Relaxed surfaces of CaAg4Al8Si (P4mm)

Miller indices refer to the conventional cell with roughly a = 4.3 Å, c = 14.6 Å. A slab's termination, or an adsorbate's site, needn't be the most stable one. Unless it was free, the lattice is the bulk crystal's, which may come from another functional.

A (100) slab (24 Ag, 48 Al, 6 Ca and 6 Si atoms), relaxed in r2SCAN:
84
Lattice="4.2511 0 0 0 29.1873 0 0 0 27.7733" pbc="T T F"
Al 2.126 8.437 7.349
Ag 0 4.118 7.44
Ag 0 9.973 7.43
Al 2.126 2.569 7.487
Al 2.126 5.675 7.518
Ca 0 0.159 7.763
Al 2.126 11.27 7.991
Al 0 11.892 9.527
Ag 2.126 13.502 9.521
Al 0 17.428 9.54
Ag 2.126 21.888 9.546
Al 0 2.718 9.641
Al 0 5.634 9.593
Al 0 8.682 9.637
Si 2.126 16.037 9.606
Al 0 20.301 9.609
Al 0 23.498 9.603
Al 0 26.285 9.564
Ag 2.126 27.851 9.644
Si 2.126 1.2 9.737
Ag 2.126 7.168 9.685
Ag 0 10.311 11.648
Al 2.126 11.847 11.64
Al 2.126 8.796 11.733
Ca 0 14.671 11.659
Al 2.126 20.4 11.709
Al 2.126 23.396 11.701
Al 2.126 2.68 11.833
Ag 0 4.164 11.771
Al 2.126 5.69 11.808
Al 2.126 17.345 11.764
Ag 0 18.872 11.8
Ag 0 24.885 11.838
Al 2.126 26.389 11.812
Ca 0 29.152 11.815
Al 0 5.778 13.843
Al 0 8.829 13.815
Al 0 11.821 13.81
Ag 2.126 13.342 13.797
Si 2.126 15.811 13.839
Si 2.126 1.217 13.934
Al 0 2.717 13.918
Ag 2.126 7.295 13.891
Al 0 17.311 13.855
Al 0 20.372 13.93
Ag 2.126 21.889 13.883
Al 0 23.423 13.959
Al 0 26.415 13.963
Ag 2.126 27.935 13.976
Ag 0 10.292 15.936
Al 2.126 17.274 15.94
Al 2.126 2.751 16.009
Ag 0 4.278 15.973
Al 2.126 11.796 15.961
Ca 0 14.558 15.959
Ag 0 18.758 16.002
Al 2.126 20.283 15.965
Al 2.126 23.39 16.04
Ca 0 0.077 16.115
Al 2.126 5.806 16.065
Al 2.126 8.802 16.073
Ag 0 24.905 16.125
Al 2.126 26.44 16.133
Si 2.126 15.794 18.036
Ag 2.126 13.257 18.13
Al 0 17.312 18.133
Ag 2.126 21.762 18.088
Al 0 23.276 18.136
Si 2.126 1.444 18.167
Al 0 2.835 18.233
Al 0 5.708 18.164
Ag 2.126 7.294 18.227
Al 0 8.904 18.171
Al 0 11.691 18.21
Al 0 20.228 18.18
Al 0 26.485 18.246
Ag 2.126 28.095 18.252
Al 2.126 25.864 19.782
Ca 0 14.753 20.01
Al 2.126 17.162 20.286
Ag 0 18.712 20.333
Al 2.126 20.269 20.255
Ag 0 24.566 20.343
Al 2.126 23.03 20.424
